Relaxed structures: Fm-3m Pt(110) on Pnma YScO3(100)

4 cells of Pt(110) on 1 of YScO3(100), with [1-10] along [001]; the film is strained by +0.2% and −2.7% in the plane and +2.0% along its normal. The learned potential PET-MAD placed the film on the substrate, for up to three pairs of terminations. DFT then relaxed up to 6 Å on each side of the interface, with the rest of the substrate held and the rest of the film rigid, and the same atoms of each slab alone.

The interface (O42Pt36Sc14Y14), relaxed in r2SCAN+rVV10:
106
Lattice="5.4169 0 0 0 7.8883 0 0 0 44.8" pbc="T T F"
O 3.432 0.138 6.547
O 3.432 3.809 6.546
O 0.574 1.974 6.994
Y 2.796 5.918 7.22
Sc 5.248 0.116 7.403
Sc 5.247 3.831 7.402
Y 2.654 1.975 7.557
O 4.911 5.918 7.557
O 1.573 4.487 8.502
O 1.574 7.346 8.502
O 4.399 3.435 9.149
O 4.4 0.506 9.151
O 1.989 1.973 9.824
Y 0.148 5.917 9.818
Sc 2.673 0.02 10.187
Sc 2.672 3.925 10.187
O 3.386 5.917 10.434
Y 5.303 1.973 10.578
O 1.044 4.484 11.332
O 1.046 7.349 11.333
O 3.734 0.532 11.944
O 3.734 3.413 11.944
O 0.702 1.972 12.719
Y 2.606 5.916 12.681
Sc 0 0 13.045
Sc 0 3.944 13.045
Y 2.811 1.972 13.409
O 4.715 5.916 13.371
O 1.683 4.476 14.147
O 1.683 7.357 14.147
O 4.392 0.532 14.801
O 4.392 3.413 14.801
Y 0.102 5.916 15.539
O 2.006 1.972 15.577
Sc 2.708 0 15.903
Sc 2.708 3.944 15.903
O 3.41 5.916 16.229
Y 5.314 1.972 16.267
O 1.025 4.476 17.004
O 1.025 7.357 17.004
O 3.734 0.532 17.658
O 3.734 3.413 17.658
O 0.702 1.972 18.434
Y 2.606 5.916 18.396
Sc 0 0 18.76
Sc 0 3.944 18.76
Y 2.811 1.972 19.124
O 4.715 5.916 19.086
O 1.683 4.476 19.862
O 1.683 7.357 19.862
O 4.378 0.538 20.499
O 4.381 3.413 20.502
Y 0.105 5.904 21.243
O 2.009 1.969 21.317
Sc 2.715 0.004 21.603
Sc 2.711 3.929 21.605
O 3.398 5.91 21.922
Y 5.289 1.974 21.998
O 1.02 4.446 22.7
O 1.02 7.364 22.687
O 3.785 0.549 23.342
O 3.779 3.388 23.348
Y 2.681 5.892 24.072
O 0.593 1.958 24.19
Sc 0.029 7.806 24.429
Sc 0.019 4 24.463
O 4.763 5.908 24.667
Y 2.682 1.963 24.772
O 1.923 4.151 25.238
O 1.935 7.652 25.213
Pt 4.489 3.681 27.172
Pt 1.783 3.75 27.21
Pt 1.788 7.646 27.221
Pt 4.495 7.702 27.175
Pt 0.4 1.752 28.458
Pt 3.139 1.75 28.455
Pt 0.39 5.695 28.46
Pt 3.154 5.692 28.463
Pt 1.754 3.714 29.861
Pt 1.754 7.662 29.86
Pt 4.463 3.723 29.961
Pt 4.463 7.662 29.963
Pt 0.4 1.743 31.329
Pt 3.097 1.744 31.327
Pt 0.402 5.686 31.332
Pt 3.095 5.686 31.332
Pt 1.748 3.714 32.745
Pt 4.456 3.714 32.745
Pt 1.748 7.658 32.745
Pt 4.456 7.658 32.745
Pt 0.395 1.742 34.138
Pt 3.103 1.742 34.138
Pt 0.395 5.686 34.138
Pt 3.103 5.686 34.138
Pt 1.751 3.716 35.551
Pt 4.46 3.716 35.551
Pt 1.751 7.66 35.551
Pt 4.46 7.66 35.551
Pt 0.4 1.743 37.056
Pt 3.109 1.743 37.056
Pt 0.4 5.687 37.056
Pt 3.109 5.687 37.056
Pt 1.759 3.715 38.274
Pt 4.467 3.715 38.274
Pt 1.759 7.659 38.274
Pt 4.467 7.659 38.274

The strained slab of Fm-3m Pt(110) alone (Pt36), relaxed in r2SCAN+rVV10:
36
Lattice="5.4169 0 0 0 7.8883 0 0 0 25.6" pbc="T T F"
Pt 1.68 3.629 7.299
Pt 4.388 3.629 7.299
Pt 1.68 7.574 7.299
Pt 4.388 7.574 7.299
Pt 0.324 1.657 8.516
Pt 3.032 1.657 8.516
Pt 0.324 5.601 8.516
Pt 3.032 5.601 8.516
Pt 1.674 3.629 10.01
Pt 4.383 3.629 10.01
Pt 1.674 7.573 10.01
Pt 4.383 7.573 10.01
Pt 0.319 1.657 11.401
Pt 3.027 1.657 11.401
Pt 0.319 5.601 11.401
Pt 3.027 5.601 11.401
Pt 1.673 3.629 12.807
Pt 4.381 3.629 12.807
Pt 1.673 7.573 12.807
Pt 4.381 7.573 12.807
Pt 0.32 1.657 14.2
Pt 3.029 1.657 14.2
Pt 0.32 5.601 14.2
Pt 3.029 5.601 14.2
Pt 1.676 3.631 15.613
Pt 4.385 3.631 15.613
Pt 1.676 7.575 15.613
Pt 4.385 7.575 15.613
Pt 0.325 1.658 17.118
Pt 3.034 1.658 17.118
Pt 0.325 5.602 17.118
Pt 3.034 5.602 17.118
Pt 1.684 3.63 18.336
Pt 4.392 3.63 18.336
Pt 1.684 7.574 18.336
Pt 4.392 7.574 18.336
